Relaxed structures: InAs/In0.75Al0.0625Ga0.1875As on In0.75Al0.25As(001)

Each layer is strained to the substrate's lattice, and an alloy is one quasirandom cell.

A superlattice of the two layers (Al2As48Ga5In41), relaxed in r2SCAN:
96
Lattice="8.4584 0 0 0 8.4584 0 0 0 36.5475" pbc="T T T"
In 8.417 0.008 0.71
In 4.266 0.009 0.764
In 4.268 4.225 0.774
In 8.416 4.226 0.758
As 2.099 0.004 2.254
As 6.357 0.006 2.339
As 2.108 4.229 2.272
As 6.347 4.227 2.36
In 2.109 2.112 3.836
In 2.109 6.349 3.832
In 6.347 2.111 3.897
In 6.347 6.351 3.889
As 0.016 2.115 5.425
As 4.212 2.113 5.418
As 0.015 6.345 5.42
As 4.213 6.347 5.414
In 0.007 0 6.976
In 4.222 0 6.975
In 0.007 4.231 6.977
In 4.222 4.231 6.975
As 2.114 0 8.535
As 6.344 0 8.523
As 2.113 4.23 8.54
As 6.345 4.229 8.529
In 2.111 2.111 10.09
In 6.349 2.111 10.088
In 2.111 6.348 10.09
In 6.349 6.348 10.087
As 4.228 2.109 11.635
As 4.228 6.349 11.634
As 0.003 2.101 11.655
As 0.003 6.357 11.654
In 0.011 4.23 13.19
In 4.223 4.23 13.178
In 0.009 8.457 13.241
In 4.223 8.457 13.196
As 6.341 4.231 14.716
As 2.123 4.23 14.751
As 2.141 8.456 14.797
As 6.321 8.456 14.765
In 2.147 2.135 16.335
In 6.32 2.136 16.285
In 2.147 6.322 16.339
In 6.32 6.321 16.294
As 8.438 2.114 17.814
As 8.44 6.341 17.825
As 4.26 2.221 17.919
As 4.258 6.235 17.929
In 4.272 0.004 19.359
In 8.408 0.004 19.36
Al 4.268 4.222 19.374
In 8.415 4.222 19.366
As 2.211 4.212 20.736
As 2.11 0.014 20.82
As 6.249 4.221 20.906
As 6.339 0.003 20.989
In 2.128 2.134 22.342
Ga 6.326 2.127 22.322
In 2.127 6.322 22.287
Ga 6.324 6.326 22.3
As 4.324 6.343 23.735
As 8.358 6.332 23.709
As 4.344 2.113 23.787
As 8.341 2.123 23.76
In 4.289 4.252 25.308
In 8.397 4.251 25.303
In 4.285 8.434 25.314
In 8.396 8.433 25.308
As 2.121 0 26.801
As 2.115 4.229 26.774
As 6.344 4.33 26.928
As 6.331 8.355 26.953
In 2.141 2.131 28.353
In 6.328 2.127 28.366
In 2.138 6.328 28.351
Ga 6.331 6.326 28.373
As 8.357 6.343 29.771
As 8.456 2.112 29.864
As 4.341 6.246 29.856
As 4.245 2.215 29.95
Al 4.284 4.251 31.351
In 8.401 4.253 31.361
In 4.285 8.436 31.353
In 8.391 8.433 31.362
As 2.218 4.261 32.699
As 2.111 8.439 32.798
As 6.242 4.237 32.908
As 6.333 8.457 33.005
In 2.133 2.146 34.26
Ga 6.32 2.139 34.313
In 2.132 6.322 34.313
Ga 6.319 6.326 34.323
As 8.368 2.142 35.703
As 8.357 6.322 35.726
As 4.315 2.122 35.751
As 4.325 6.342 35.774
